Relaxed structures: amorphous Fe39Co31B20Cr10

A learned potential made each cell by melting and quenching, and DFT then relaxed it at 0 K.

A cell of the glass, with its volume free (B20Co32Cr10Fe40), relaxed in r2SCAN:
102
Lattice="10.2089 0 0 0 10.2089 0 0 0 10.2089" pbc="T T T"
Fe 10.091 1.128 0.08
Fe 2.548 1.583 0.135
Co 9.795 5.523 0.226
Co 7.489 6.783 0.204
Fe 3.732 9.473 0.438
Fe 0.989 7.418 0.68
Co 6.197 2.551 0.8
B 8.104 1.877 0.951
Cr 3.767 3.831 0.997
Co 7.707 4.666 1.281
Fe 5.017 6.543 1.318
Fe 6.575 0.261 1.393
B 7.352 8.401 1.506
Fe 1.13 9.668 1.629
Cr 9.489 3.263 1.658
B 2.999 7.988 1.714
Co 4.399 1.194 1.759
Cr 8.853 10.176 1.848
Fe 2.452 5.985 1.856
Co 1.507 3.818 2.215
Co 9.235 7.642 2.16
Co 5.321 8.714 2.342
Fe 2.216 1.593 2.478
Co 7.158 6.571 2.62
Fe 5.894 4.383 2.719
Co 0.005 5.606 2.868
Cr 7.598 1.981 3.036
B 5.495 2.289 3.03
B 4.008 5.359 2.959
Fe 3.289 9.653 3.038
Co 0.009 1.423 3.233
Fe 1.395 7.763 3.325
B 5.659 0.473 3.381
Fe 3.771 3.378 3.459
Fe 7.342 9.278 3.522
B 10.078 3.486 3.673
Fe 8.232 4.363 3.697
Co 3.793 7.35 3.684
B 1.378 10.18 3.754
Co 9.799 9.186 3.868
Fe 2.186 5.126 4.277
B 8.662 0.529 4.381
Fe 4.054 1.316 4.546
Fe 8.713 6.8 4.493
Fe 6.107 7.418 4.488
Fe 1.561 2.725 4.615
B 6.8 5.448 4.563
B 0.54 6.383 4.814
Fe 4.713 5.425 4.946
Cr 6.132 3.211 5.052
Co 6.809 0.879 5.239
Co 8.968 2.422 5.183
Co 2.499 9.412 5.231
Fe 5.124 9.466 5.19
Co 10.118 4.571 5.379
Cr 0.376 0.622 5.623
Fe 2.413 7.066 5.559
Co 8.037 8.741 5.794
Fe 3.64 3.542 5.946
Cr 0.419 8.241 6.064
B 8.572 0.454 6.199
Fe 7.909 4.376 6.257
Co 2.452 1.618 6.407
B 1.625 4.169 6.373
Fe 4.483 7.292 6.415
B 0.485 2.747 6.493
B 0.963 5.903 6.547
Co 6.797 6.396 6.481
B 6.269 8.347 6.623
B 3.646 10.161 6.57
Fe 5.009 1.538 6.911
Co 9.15 6.477 6.965
B 1.609 10.021 7.182
Fe 5.335 4.583 7.368
Fe 6.952 0.04 7.504
Fe 2.928 5.654 7.461
Fe 8.937 1.92 7.598
Co 2.623 8.359 7.649
Cr 9.678 9.47 7.832
Fe 4.872 9.144 7.947
Fe 0.092 4.4 8.012
Co 0.89 1.491 8.231
Fe 6.75 2.697 8.187
Fe 2.444 3.309 8.241
Co 7.513 7.977 8.218
Co 3.191 0.586 8.43
Co 0.862 6.949 8.469
Fe 7.756 5.274 8.567
Cr 5.423 6.665 8.724
Co 4.547 2.907 8.968
B 9.117 6.924 8.976
B 3.917 4.965 9.157
Fe 5.329 0.819 9.462
Co 7.799 0.776 9.542
Co 1.434 9.472 9.456
Co 8.667 3.276 9.572
Fe 3.276 7.267 9.742
Co 1.994 5.269 9.849
Fe 5.912 4.648 10.023
Fe 6.081 8.707 10.027
Co 0.946 3.289 10.138
Cr 9.044 8.759 10.191

A cell of the glass, with its volume free (B20Co32Cr10Fe40), relaxed in r2SCAN:
102
Lattice="10.2092 0 0 0 10.2092 0 0 0 10.2092" pbc="T T T"
Fe 3.099 2.032 0.212
Cr 2.724 4.532 0.231
Fe 8.796 6.082 0.196
Co 5.08 7.743 0.298
Co 1.191 9.403 0.324
Co 5.199 3.573 0.426
B 7.218 7.77 0.547
B 7.16 3.616 0.869
Co 0.673 1.851 0.962
Fe 6.487 5.748 0.953
Co 1.078 6.652 0.991
Fe 9.448 8.262 1.165
Co 8.54 2.129 1.385
Cr 0.318 4.306 1.475
Co 3.18 8.386 1.452
Cr 7.473 9.823 1.511
Fe 4.81 10.133 1.48
Fe 4.24 5.811 1.669
Co 6.088 1.829 1.844
Co 2.369 0.417 1.903
B 3.949 3.464 1.923
B 7.874 7.09 2.007
Fe 8.377 4.659 2.188
Fe 9.988 0.148 2.376
Fe 2.061 2.876 2.564
Fe 5.763 7.904 2.598
Fe 5.857 4.158 2.801
Fe 1.3 8.264 2.827
B 7.556 2.922 2.94
Fe 9.704 6.516 2.907
B 3.481 7.276 3.017
Cr 2.024 5.496 3.057
Fe 3.989 1.573 3.428
Fe 7.919 0.992 3.473
Cr 9.856 2.634 3.492
Co 7.104 6.165 3.606
Fe 3.591 9.362 3.646
Co 5.917 10.025 3.634
Fe 8.396 8.689 3.655
Co 3.82 3.913 3.895
Co 1.396 0.699 4.06
B 10.158 4.842 4.117
Fe 4.757 6.231 4.25
Fe 6.128 2.274 4.442
B 9.58 0.437 4.555
Cr 7.963 4.168 4.581
B 0.829 6.326 4.692
Co 2.537 7.339 4.74
Co 0.225 8.664 4.822
Co 6.79 7.927 5.139
Fe 1.637 2.93 5.22
B 2.894 1.164 5.267
B 9.813 3.695 5.429
Cr 9.022 6.424 5.404
Co 7.33 0.087 5.614
Fe 5.667 4.381 5.599
Co 4.637 8.388 5.59
Fe 4.858 0.522 5.704
Fe 2.981 5.191 5.711
B 7.032 5.838 5.711
Co 2.372 9.475 5.742
Co 8.762 1.977 5.763
Cr 3.993 2.816 6.057
Fe 0.386 0.39 6.493
Co 0.649 4.984 6.565
Co 0.997 7.302 6.623
B 3.076 7.689 6.715
Fe 5.273 6.379 6.836
Fe 8.974 8.616 6.756
Fe 6.489 2.419 6.871
Co 8.372 4.222 6.869
B 7.415 7.075 6.882
B 3.878 9.563 7.208
Co 2.899 1.149 7.349
B 4.259 4.543 7.319
Co 6.463 8.883 7.297
Cr 0.115 2.768 7.559
Fe 8.247 0.587 7.864
Co 2.406 3.553 7.934
Co 2.698 6.01 7.87
Fe 8.961 6.141 7.949
Co 5.307 0.691 8.009
B 8.155 2.655 8.03
Fe 1.923 9.062 8.075
Co 4.388 8.011 8.261
B 10.112 9.735 8.391
Co 4.613 2.908 8.533
Fe 6.933 4.408 8.877
Fe 6.713 6.946 8.87
Co 1.24 1.078 8.958
Cr 0.349 7.569 9.018
Fe 0.728 5.118 9.077
Fe 4.709 5.515 9.196
Fe 8.416 8.598 9.182
Fe 7.01 1.978 9.619
B 1.132 3.081 9.617
Co 6.257 9.558 9.59
Fe 3.591 9.933 9.593
Fe 9.087 3.541 9.697
Fe 2.785 7.211 9.796
B 5.086 1.338 10.04
Fe 9.238 0.474 10.076
